Relaxed structures from a DFT study of SiH2Cl2 adsorbed on amorphous InGaZnO4 with 6.9 OH per nm²

They can include metastable forms and reference structures, such as a clean host or a free molecule. Learned potentials proposed many of the starting structures, and made any amorphous part.

A slab (Cl2Ga12H16In12O55SiZn12), relaxed in r2SCAN+rVV10 with the first 49 atoms held:
110
Lattice="10.829 0 0 0.3179 10.7511 0 0 0 33" pbc="T T F"
H 6.159 1.301 5.038
H 9.985 6.903 5
O 6.706 1.677 5.732
H 1.831 8.44 5.737
O 10.09 6.826 5.95
H 6.772 5.285 6.134
O 8.868 9.608 6.05
O 2.513 8.651 6.381
H 3.297 10.146 6.561
Zn 3.717 7.121 6.902
Zn 6.086 3.032 7.03
O 6.423 4.947 6.963
O 2.601 5.678 7.016
In 7.698 0.346 7.124
Zn 0.766 6.134 7.088
Ga 9.493 8.29 7.071
O 3.888 10.652 7.162
O 5.386 7.717 7.442
O 4.489 2.702 8.114
O 0.259 7.92 8.051
O 1.716 3.176 8.243
Zn 1.709 9.127 8.236
Ga 4.83 9.322 8.173
O 7.258 2.042 8.269
In 2.622 1.39 8.402
H 9.552 5.044 8.396
O 10.501 5.272 8.447
O 8.415 7.617 8.45
O 6.345 10.305 8.376
In 3.377 4.463 8.578
In 6.727 6.307 8.645
O 9.246 10.389 8.787
O 0.994 0.127 8.881
O 3.435 8.629 9.243
In 5.629 1.426 9.6
O 8.09 4.944 9.619
O 4.987 5.459 9.582
Ga 10.218 0.599 9.681
O 9.913 2.411 9.734
Zn 8.079 2.971 9.749
In 10.23 7.105 9.838
In 7.68 9.351 9.783
In 0.573 3.853 9.89
O 3.678 0.929 10.12
O 2.184 5.177 10.183
Zn 4.381 7.154 10.381
O 6.287 7.765 10.385
O 6.467 2.804 10.964
Zn 2.419 8.977 10.968
O 0.597 8.478 10.9
O 6.56 0.081 10.977
O 1.527 2.355 11.2
O 10.403 5.505 11.193
Zn 5.704 4.599 11.275
O 8.822 8.306 11.313
Ga 8.682 4.955 11.443
O 10.005 0.323 11.521
Ga 2.921 1.281 11.832
O 3.352 7.428 11.959
Ga 10.259 9.303 12.072
O 8.886 3.252 12.179
O 7.17 5.702 12.172
Ga 7.241 7.547 12.181
In 2.334 5.476 12.251
O 2.981 10.191 12.309
In 10.725 2.153 12.498
In 6.542 1.297 12.589
O 4.273 4.68 12.64
O 4.426 1.77 12.825
Zn 4.279 8.902 12.905
O 6.064 8.668 13.104
O 0.999 4.093 13.477
O 1.199 6.62 13.646
O 1.53 1.306 13.678
Ga 4.757 3.329 13.76
O 10.777 9.608 13.806
O 8.278 7.828 13.924
O 7.543 0.097 13.984
O 6.588 2.966 14.012
Ga 8.388 3.372 13.999
Zn 1.891 10.183 13.979
H 1.642 7.344 14.12
O 9.101 5.013 14.327
O 9.722 2.157 14.471
Ga 7.16 9.233 14.481
Ga 10.947 5.395 14.63
Zn 9.308 0.308 14.704
In 1.583 2.764 15.076
Ga 8.453 6.521 15.216
H 4.45 7.698 15.184
Cl 4.379 10.515 15.201
O 3.655 3.364 15.289
O 2.035 8.677 15.296
Zn 10.821 8.524 15.486
H 3.734 4.197 15.783
O 10.223 6.795 15.782
O 0.55 4.232 16.129
Si 3.369 8.159 16.082
O 7.043 6.098 16.224
O 7.071 9.015 16.28
O 10.418 10.274 16.369
H 0.657 0.598 16.646
H 2.237 0.612 16.563
H 6.705 6.926 16.588
O 1.46 1.189 16.681
H 6.458 9.653 16.66
H 0.888 4.702 16.898
Cl 2.835 6.235 16.869
H 9.806 10.217 17.11
H 3.701 8.814 17.355

A slab (Cl2Ga12H16In12O55SiZn12), relaxed in r2SCAN+rVV10 with the first 49 atoms held:
110
Lattice="10.829 0 0 0.3179 10.7511 0 0 0 33" pbc="T T F"
H 6.159 1.301 5.038
H 9.985 6.903 5
O 6.706 1.677 5.732
H 1.831 8.44 5.737
O 10.09 6.826 5.95
H 6.772 5.285 6.134
O 8.868 9.608 6.05
O 2.513 8.651 6.381
H 3.297 10.146 6.561
Zn 3.717 7.121 6.902
Zn 6.086 3.032 7.03
O 6.423 4.947 6.963
O 2.601 5.678 7.016
In 7.698 0.346 7.124
Zn 0.766 6.134 7.088
Ga 9.493 8.29 7.071
O 3.888 10.652 7.162
O 5.386 7.717 7.442
O 4.489 2.702 8.114
O 0.259 7.92 8.051
O 1.716 3.176 8.243
Zn 1.709 9.127 8.236
Ga 4.83 9.322 8.173
O 7.258 2.042 8.269
In 2.622 1.39 8.402
H 9.552 5.044 8.396
O 10.501 5.272 8.447
O 8.415 7.617 8.45
O 6.345 10.305 8.376
In 3.377 4.463 8.578
In 6.727 6.307 8.645
O 9.246 10.389 8.787
O 0.994 0.127 8.881
O 3.435 8.629 9.243
In 5.629 1.426 9.6
O 8.09 4.944 9.619
O 4.987 5.459 9.582
Ga 10.218 0.599 9.681
O 9.913 2.411 9.734
Zn 8.079 2.971 9.749
In 10.23 7.105 9.838
In 7.68 9.351 9.783
In 0.573 3.853 9.89
O 3.678 0.929 10.12
O 2.184 5.177 10.183
Zn 4.381 7.154 10.381
O 6.287 7.765 10.385
O 6.467 2.804 10.964
Zn 2.419 8.977 10.968
O 0.554 8.506 10.897
O 6.576 0.069 10.974
O 1.538 2.353 11.108
O 10.4 5.54 11.208
Zn 5.684 4.573 11.288
Ga 8.682 4.981 11.44
O 9.962 0.337 11.524
O 8.752 8.317 11.493
Ga 2.889 1.183 11.864
O 3.316 7.326 11.904
Ga 7.086 7.542 12.064
Ga 10.276 9.339 12.116
O 8.906 3.301 12.197
O 7.184 5.719 12.214
In 2.329 5.432 12.271
O 3.06 10.102 12.318
In 10.75 2.175 12.435
In 6.551 1.258 12.601
O 4.275 4.614 12.653
O 4.45 1.642 12.875
Zn 4.111 8.623 13.163
O 6.029 8.412 13.257
O 1.616 1.317 13.441
O 0.992 4.069 13.502
Ga 4.726 3.233 13.745
O 1.407 6.585 13.847
O 10.765 9.59 13.875
O 6.602 2.96 13.974
Ga 8.415 3.389 14.011
O 7.773 10.746 14.03
Zn 1.88 10.28 14.206
H 1.913 7.29 14.307
O 9.753 2.138 14.433
O 9.149 5.032 14.431
Ga 0.269 5.367 14.722
O 2.935 8.702 14.749
Ga 6.897 9.255 14.666
Zn 9.202 0.35 14.782
In 1.492 2.545 15.084
O 8.211 8.03 15.081
O 3.615 3.196 15.259
Zn 10.245 8.505 15.416
H 3.504 8.897 15.509
Ga 8.596 6.342 15.601
H 3.635 3.997 15.795
O 5.569 9.497 15.875
O 1.451 0.673 16.007
H 7.95 3.404 16.041
O 10.39 6.688 15.954
O 0.938 4.258 16.171
O 10.081 10.181 16.416
H 5.65 10.327 16.355
H 0.664 0.425 16.517
O 7.449 5.503 16.817
H 0.393 4.256 16.968
H 9.464 10.266 17.149
Si 7.572 3.621 17.444
H 6.999 6.099 17.426
Cl 7.397 1.468 17.744
H 6.286 3.912 18.095
Cl 9.249 4.009 18.603

A slab (Cl2Ga12H16In12O55SiZn12), relaxed in r2SCAN+rVV10 with the first 49 atoms held:
110
Lattice="10.829 0 0 0.3179 10.7511 0 0 0 33" pbc="T T F"
H 6.159 1.301 5.038
H 9.985 6.903 5
O 6.706 1.677 5.732
H 1.831 8.44 5.737
O 10.09 6.826 5.95
H 6.772 5.285 6.134
O 8.868 9.608 6.05
O 2.513 8.651 6.381
H 3.297 10.146 6.561
Zn 3.717 7.121 6.902
Zn 6.086 3.032 7.03
O 6.423 4.947 6.963
O 2.601 5.678 7.016
In 7.698 0.346 7.124
Zn 0.766 6.134 7.088
Ga 9.493 8.29 7.071
O 3.888 10.652 7.162
O 5.386 7.717 7.442
O 4.489 2.702 8.114
O 0.259 7.92 8.051
O 1.716 3.176 8.243
Zn 1.709 9.127 8.236
Ga 4.83 9.322 8.173
O 7.258 2.042 8.269
In 2.622 1.39 8.402
H 9.552 5.044 8.396
O 10.501 5.272 8.447
O 8.415 7.617 8.45
O 6.345 10.305 8.376
In 3.377 4.463 8.578
In 6.727 6.307 8.645
O 9.246 10.389 8.787
O 0.994 0.127 8.881
O 3.435 8.629 9.243
In 5.629 1.426 9.6
O 8.09 4.944 9.619
O 4.987 5.459 9.582
Ga 10.218 0.599 9.681
O 9.913 2.411 9.734
Zn 8.079 2.971 9.749
In 10.23 7.105 9.838
In 7.68 9.351 9.783
In 0.573 3.853 9.89
O 3.678 0.929 10.12
O 2.184 5.177 10.183
Zn 4.381 7.154 10.381
O 6.287 7.765 10.385
O 6.467 2.804 10.964
Zn 2.419 8.977 10.968
O 0.579 8.514 10.873
O 6.604 0.099 10.952
O 1.529 2.32 11.181
O 10.398 5.528 11.206
Zn 5.677 4.591 11.276
Ga 8.667 4.985 11.436
O 8.803 8.319 11.358
O 9.999 0.336 11.524
Ga 2.909 1.215 11.866
O 3.261 7.345 11.867
O 8.889 3.274 12.143
Ga 10.262 9.322 12.068
In 2.26 5.483 12.249
O 7.151 5.724 12.179
Ga 7.186 7.576 12.169
O 2.989 10.106 12.428
In 10.722 2.159 12.482
In 6.506 1.271 12.579
O 4.211 4.627 12.61
O 4.418 1.688 12.879
Zn 4.121 8.536 13.131
O 5.993 8.714 13.072
O 0.973 4.162 13.465
O 1.073 6.767 13.628
O 1.56 1.405 13.656
Ga 4.735 3.314 13.738
O 10.766 9.639 13.82
Ga 8.351 3.369 13.943
O 7.441 0.105 14.027
O 6.565 2.957 13.992
O 8.232 7.822 14.002
Zn 1.791 10.27 13.999
H 1.756 7.162 14.208
O 9.077 4.989 14.317
O 9.684 2.165 14.433
Ga 7.081 9.225 14.475
Ga 10.904 5.476 14.603
Zn 9.175 0.41 14.851
In 1.585 2.874 15.063
Cl 3.6 7.559 15.124
Ga 8.312 6.422 15.227
O 3.684 3.302 15.285
Zn 10.288 8.482 15.267
H 4.707 10.183 15.335
O 10.074 6.743 15.83
O 2.188 10.201 15.917
H 4.075 2.78 16.004
O 0.932 4.592 16.073
O 6.892 5.86 16.133
O 6.946 8.964 16.275
O 9.677 9.98 16.344
H 6.354 6.608 16.414
Si 3.704 10.008 16.415
H 1.217 0.68 16.484
O 0.912 1.634 16.734
H 6.462 9.647 16.747
H 8.813 9.736 16.713
H 0.463 4.681 16.907
Cl 3.908 1.038 17.545
H 3.993 9.034 17.473
H 1.362 1.818 17.568

A slab (Cl2Ga12H16In12O55SiZn12), relaxed in r2SCAN+rVV10 with the first 49 atoms held:
110
Lattice="10.829 0 0 0.3179 10.7511 0 0 0 33" pbc="T T F"
H 6.159 1.301 5.038
H 9.985 6.903 5
O 6.706 1.677 5.732
H 1.831 8.44 5.737
O 10.09 6.826 5.95
H 6.772 5.285 6.134
O 8.868 9.608 6.05
O 2.513 8.651 6.381
H 3.297 10.146 6.561
Zn 3.717 7.121 6.902
Zn 6.086 3.032 7.03
O 6.423 4.947 6.963
O 2.601 5.678 7.016
In 7.698 0.346 7.124
Zn 0.766 6.134 7.088
Ga 9.493 8.29 7.071
O 3.888 10.652 7.162
O 5.386 7.717 7.442
O 4.489 2.702 8.114
O 0.259 7.92 8.051
O 1.716 3.176 8.243
Zn 1.709 9.127 8.236
Ga 4.83 9.322 8.173
O 7.258 2.042 8.269
In 2.622 1.39 8.402
H 9.552 5.044 8.396
O 10.501 5.272 8.447
O 8.415 7.617 8.45
O 6.345 10.305 8.376
In 3.377 4.463 8.578
In 6.727 6.307 8.645
O 9.246 10.389 8.787
O 0.994 0.127 8.881
O 3.435 8.629 9.243
In 5.629 1.426 9.6
O 8.09 4.944 9.619
O 4.987 5.459 9.582
Ga 10.218 0.599 9.681
O 9.913 2.411 9.734
Zn 8.079 2.971 9.749
In 10.23 7.105 9.838
In 7.68 9.351 9.783
In 0.573 3.853 9.89
O 3.678 0.929 10.12
O 2.184 5.177 10.183
Zn 4.381 7.154 10.381
O 6.287 7.765 10.385
O 6.467 2.804 10.964
Zn 2.419 8.977 10.968
O 6.615 0.107 10.934
O 0.598 8.42 10.982
O 1.539 2.359 11.104
O 10.376 5.523 11.211
Zn 5.677 4.583 11.279
Ga 8.646 4.986 11.433
O 8.8 8.336 11.366
O 10.03 0.306 11.54
Ga 2.892 1.199 11.857
O 3.341 7.331 11.931
Ga 10.275 9.305 12.129
O 8.887 3.299 12.2
In 2.34 5.424 12.248
O 7.136 5.718 12.188
Ga 7.159 7.578 12.171
O 3.014 10.109 12.343
In 10.741 2.183 12.412
In 6.54 1.289 12.555
O 4.217 4.497 12.582
O 4.448 1.592 12.896
Zn 4.158 8.666 13.111
O 6.04 8.763 13.129
O 1.636 1.358 13.443
O 0.955 4.074 13.496
H 1.054 7.471 13.517
O 1.337 6.578 13.75
Ga 4.684 3.197 13.761
O 7.645 0.139 13.877
O 8.219 7.752 13.933
O 10.884 9.484 13.907
O 6.56 2.948 14.037
Ga 8.367 3.325 13.999
Zn 1.918 10.289 14.124
O 9.764 2.146 14.438
Ga 7.319 9.296 14.41
O 9.052 4.904 14.597
Zn 9.438 0.308 14.749
Ga 0.164 5.365 14.653
O 3.149 8.859 14.88
In 1.415 2.594 15.063
Cl 4.574 6.259 15.182
O 3.553 3.159 15.267
Ga 8.54 6.547 15.259
H 3.579 4.013 15.72
O 0.931 0.703 15.841
O 10.293 6.756 15.755
Zn 10.738 8.587 15.764
Si 3.207 7.709 16.012
O 9.05 9.638 15.969
O 0.933 4.349 16.132
H 5.43 9.096 16.056
O 6.396 9.086 16.107
H 2.084 6.817 16.287
H 6.707 8.12 16.42
H 6.568 6.213 16.557
O 7.32 6.814 16.619
H 1.07 0.333 16.724
H 8.804 9.873 16.869
H 0.457 4.429 16.964
H 3.98 8.134 17.201
Cl 1.16 9.056 17.572

A slab (Cl2Ga12H16In12O55SiZn12), relaxed in r2SCAN+rVV10 with the first 49 atoms held:
110
Lattice="10.829 0 0 0.3179 10.7511 0 0 0 33" pbc="T T F"
H 6.159 1.301 5.038
H 9.985 6.903 5
O 6.706 1.677 5.732
H 1.831 8.44 5.737
O 10.09 6.826 5.95
H 6.772 5.285 6.134
O 8.868 9.608 6.05
O 2.513 8.651 6.381
H 3.297 10.146 6.561
Zn 3.717 7.121 6.902
Zn 6.086 3.032 7.03
O 6.423 4.947 6.963
O 2.601 5.678 7.016
In 7.698 0.346 7.124
Zn 0.766 6.134 7.088
Ga 9.493 8.29 7.071
O 3.888 10.652 7.162
O 5.386 7.717 7.442
O 4.489 2.702 8.114
O 0.259 7.92 8.051
O 1.716 3.176 8.243
Zn 1.709 9.127 8.236
Ga 4.83 9.322 8.173
O 7.258 2.042 8.269
In 2.622 1.39 8.402
H 9.552 5.044 8.396
O 10.501 5.272 8.447
O 8.415 7.617 8.45
O 6.345 10.305 8.376
In 3.377 4.463 8.578
In 6.727 6.307 8.645
O 9.246 10.389 8.787
O 0.994 0.127 8.881
O 3.435 8.629 9.243
In 5.629 1.426 9.6
O 8.09 4.944 9.619
O 4.987 5.459 9.582
Ga 10.218 0.599 9.681
O 9.913 2.411 9.734
Zn 8.079 2.971 9.749
In 10.23 7.105 9.838
In 7.68 9.351 9.783
In 0.573 3.853 9.89
O 3.678 0.929 10.12
O 2.184 5.177 10.183
Zn 4.381 7.154 10.381
O 6.287 7.765 10.385
O 6.467 2.804 10.964
Zn 2.419 8.977 10.968
O 0.568 8.505 10.877
O 6.594 0.079 10.967
O 1.541 2.366 11.119
O 10.393 5.542 11.215
Zn 5.659 4.563 11.29
Ga 8.67 4.978 11.434
O 8.767 8.324 11.436
O 9.961 0.355 11.521
Ga 2.903 1.194 11.866
O 3.307 7.305 11.911
Ga 7.121 7.541 12.085
Ga 10.275 9.348 12.063
O 8.912 3.324 12.234
O 7.176 5.715 12.218
In 2.302 5.407 12.282
O 3.063 10.097 12.327
In 10.762 2.191 12.46
In 6.545 1.262 12.592
O 4.224 4.531 12.617
O 4.465 1.633 12.864
Zn 4.112 8.597 13.149
O 6.024 8.52 13.197
O 1.643 1.335 13.445
O 0.922 4.035 13.541
Ga 4.724 3.221 13.784
O 10.833 9.621 13.798
O 1.388 6.521 13.887
O 7.478 0.037 14.039
O 6.599 2.913 14.026
Ga 8.396 3.33 14.034
Zn 1.916 10.289 14.162
H 1.927 7.229 14.305
O 9.745 2.095 14.444
O 8.412 7.855 14.384
Ga 7.123 9.173 14.523
Zn 9.271 0.3 14.749
O 9.084 4.862 14.735
O 2.906 8.661 14.722
Ga 0.253 5.292 14.822
In 1.538 2.523 15.117
Cl 5.194 5.912 15.23
Zn 10.393 8.4 15.186
O 3.638 3.005 15.272
Ga 8.577 6.421 15.519
H 3.306 8.685 15.597
O 10.378 6.69 15.942
O 1.419 0.609 15.981
H 3.825 3.565 16.055
O 6.459 9.037 16.232
O 0.864 4.16 16.259
O 9.973 9.976 16.329
H 0.679 0.365 16.551
H 6.287 9.865 16.687
H 7.056 7.657 16.813
H 1.492 4.547 16.885
O 7.339 6.691 16.901
H 9.324 9.88 17.03
Si 5.793 5.758 17.245
H 6.559 4.537 17.542
Cl 3.847 4.65 17.835
H 5.371 6.831 18.157

A slab (Cl2Ga12H16In12O55SiZn12), relaxed in r2SCAN+rVV10 with the first 49 atoms held:
110
Lattice="10.829 0 0 0.3179 10.7511 0 0 0 33" pbc="T T F"
H 6.159 1.301 5.038
H 9.985 6.903 5
O 6.706 1.677 5.732
H 1.831 8.44 5.737
O 10.09 6.826 5.95
H 6.772 5.285 6.134
O 8.868 9.608 6.05
O 2.513 8.651 6.381
H 3.297 10.146 6.561
Zn 3.717 7.121 6.902
Zn 6.086 3.032 7.03
O 6.423 4.947 6.963
O 2.601 5.678 7.016
In 7.698 0.346 7.124
Zn 0.766 6.134 7.088
Ga 9.493 8.29 7.071
O 3.888 10.652 7.162
O 5.386 7.717 7.442
O 4.489 2.702 8.114
O 0.259 7.92 8.051
O 1.716 3.176 8.243
Zn 1.709 9.127 8.236
Ga 4.83 9.322 8.173
O 7.258 2.042 8.269
In 2.622 1.39 8.402
H 9.552 5.044 8.396
O 10.501 5.272 8.447
O 8.415 7.617 8.45
O 6.345 10.305 8.376
In 3.377 4.463 8.578
In 6.727 6.307 8.645
O 9.246 10.389 8.787
O 0.994 0.127 8.881
O 3.435 8.629 9.243
In 5.629 1.426 9.6
O 8.09 4.944 9.619
O 4.987 5.459 9.582
Ga 10.218 0.599 9.681
O 9.913 2.411 9.734
Zn 8.079 2.971 9.749
In 10.23 7.105 9.838
In 7.68 9.351 9.783
In 0.573 3.853 9.89
O 3.678 0.929 10.12
O 2.184 5.177 10.183
Zn 4.381 7.154 10.381
O 6.287 7.765 10.385
O 6.467 2.804 10.964
Zn 2.419 8.977 10.968
O 0.566 8.503 10.884
O 6.593 0.077 10.978
O 1.536 2.354 11.109
O 10.393 5.532 11.21
Zn 5.668 4.571 11.296
Ga 8.675 4.967 11.446
O 8.768 8.323 11.436
O 9.958 0.345 11.521
Ga 2.894 1.195 11.862
O 3.304 7.316 11.905
Ga 7.123 7.542 12.077
Ga 10.278 9.34 12.079
O 8.896 3.281 12.203
O 7.176 5.716 12.213
In 2.315 5.421 12.275
O 3.049 10.106 12.328
In 10.753 2.182 12.444
In 6.543 1.278 12.593
O 4.257 4.593 12.66
O 4.457 1.65 12.855
Zn 4.1 8.612 13.145
O 6.006 8.48 13.196
O 1.624 1.341 13.447
O 0.991 4.058 13.514
Ga 4.714 3.231 13.778
O 1.319 6.6 13.809
O 10.807 9.642 13.822
O 6.593 2.953 14.01
Ga 8.397 3.354 14.021
O 7.407 0.063 14.102
Zn 1.897 10.301 14.173
H 1.872 7.27 14.268
O 9.128 4.989 14.41
O 8.408 7.934 14.394
O 9.737 2.121 14.451
Ga 7.055 9.182 14.539
Ga 0.233 5.338 14.721
O 2.901 8.677 14.725
Zn 9.227 0.324 14.75
In 1.513 2.552 15.106
O 3.579 3.145 15.241
Zn 10.342 8.428 15.229
Ga 8.556 6.41 15.406
H 3.329 8.729 15.585
O 10.325 6.679 15.929
O 1.427 0.648 15.999
H 5.366 4.975 15.971
H 3.996 3.13 16.129
O 6.179 8.857 16.123
O 0.851 4.234 16.172
O 9.974 10.029 16.346
H 0.667 0.4 16.543
O 7.144 6.418 16.598
H 6.676 7.303 16.57
H 6.104 9.599 16.729
H 0.346 4.274 16.989
H 9.364 9.97 17.085
Cl 7.947 3.834 17.162
Si 6.158 4.956 17.218
Cl 4.965 3.198 17.957
H 5.838 5.71 18.439

A slab (Cl2Ga12H16In12O55SiZn12), relaxed in r2SCAN+rVV10 with the first 49 atoms held:
110
Lattice="10.829 0 0 0.3179 10.7511 0 0 0 33" pbc="T T F"
H 6.159 1.301 5.038
H 9.985 6.903 5
O 6.706 1.677 5.732
H 1.831 8.44 5.737
O 10.09 6.826 5.95
H 6.772 5.285 6.134
O 8.868 9.608 6.05
O 2.513 8.651 6.381
H 3.297 10.146 6.561
Zn 3.717 7.121 6.902
Zn 6.086 3.032 7.03
O 6.423 4.947 6.963
O 2.601 5.678 7.016
In 7.698 0.346 7.124
Zn 0.766 6.134 7.088
Ga 9.493 8.29 7.071
O 3.888 10.652 7.162
O 5.386 7.717 7.442
O 4.489 2.702 8.114
O 0.259 7.92 8.051
O 1.716 3.176 8.243
Zn 1.709 9.127 8.236
Ga 4.83 9.322 8.173
O 7.258 2.042 8.269
In 2.622 1.39 8.402
H 9.552 5.044 8.396
O 10.501 5.272 8.447
O 8.415 7.617 8.45
O 6.345 10.305 8.376
In 3.377 4.463 8.578
In 6.727 6.307 8.645
O 9.246 10.389 8.787
O 0.994 0.127 8.881
O 3.435 8.629 9.243
In 5.629 1.426 9.6
O 8.09 4.944 9.619
O 4.987 5.459 9.582
Ga 10.218 0.599 9.681
O 9.913 2.411 9.734
Zn 8.079 2.971 9.749
In 10.23 7.105 9.838
In 7.68 9.351 9.783
In 0.573 3.853 9.89
O 3.678 0.929 10.12
O 2.184 5.177 10.183
Zn 4.381 7.154 10.381
O 6.287 7.765 10.385
O 6.467 2.804 10.964
Zn 2.419 8.977 10.968
O 0.552 8.523 10.876
O 6.563 0.063 10.98
O 1.542 2.362 11.134
O 10.404 5.535 11.196
Zn 5.664 4.555 11.275
Ga 8.685 4.984 11.421
O 9.963 0.334 11.527
O 8.753 8.309 11.475
Ga 2.906 1.198 11.888
O 3.297 7.318 11.902
Ga 7.095 7.536 12.049
Ga 10.273 9.33 12.106
O 8.945 3.335 12.211
O 7.192 5.713 12.207
In 2.316 5.428 12.265
O 3.084 10.109 12.311
In 10.754 2.155 12.454
In 6.486 1.218 12.628
O 4.296 4.658 12.674
O 4.431 1.741 12.92
O 5.988 8.344 13.239
Zn 4.073 8.612 13.186
O 1.603 1.287 13.469
O 1.003 4.036 13.52
O 1.098 6.596 13.627
Ga 4.814 3.34 13.834
O 10.699 9.544 13.882
O 6.65 2.862 14.014
Ga 8.42 3.381 14.002
O 7.733 10.664 14.021
H 1.607 7.271 14.123
H 5.789 5.925 14.176
Zn 1.81 10.264 14.239
O 9.704 2.1 14.437
O 9.069 5.034 14.584
Ga 6.895 9.154 14.644
Zn 9.177 0.303 14.743
Ga 10.966 5.304 14.656
O 2.79 8.637 14.68
O 8.174 7.817 14.928
O 6.06 5.523 15.012
In 1.57 2.558 15.088
O 3.628 3.269 15.298
Zn 10.01 8.38 15.337
Ga 7.737 6.096 15.454
H 3.27 8.663 15.518
H 3.708 4.043 15.874
O 5.586 9.377 15.868
O 1.418 0.674 16.017
O 10.875 6.782 16.018
O 0.642 4.13 16.164
H 5.568 10.256 16.256
O 9.852 10.044 16.391
H 0.69 0.471 16.618
H 10.719 3.927 16.733
Cl 2.931 6.309 16.953
H 9.203 10.043 17.099
Si 0.949 6.774 17.378
Cl 8.075 5.73 17.568
H 0.974 8.152 17.914
H 0.492 5.799 18.381
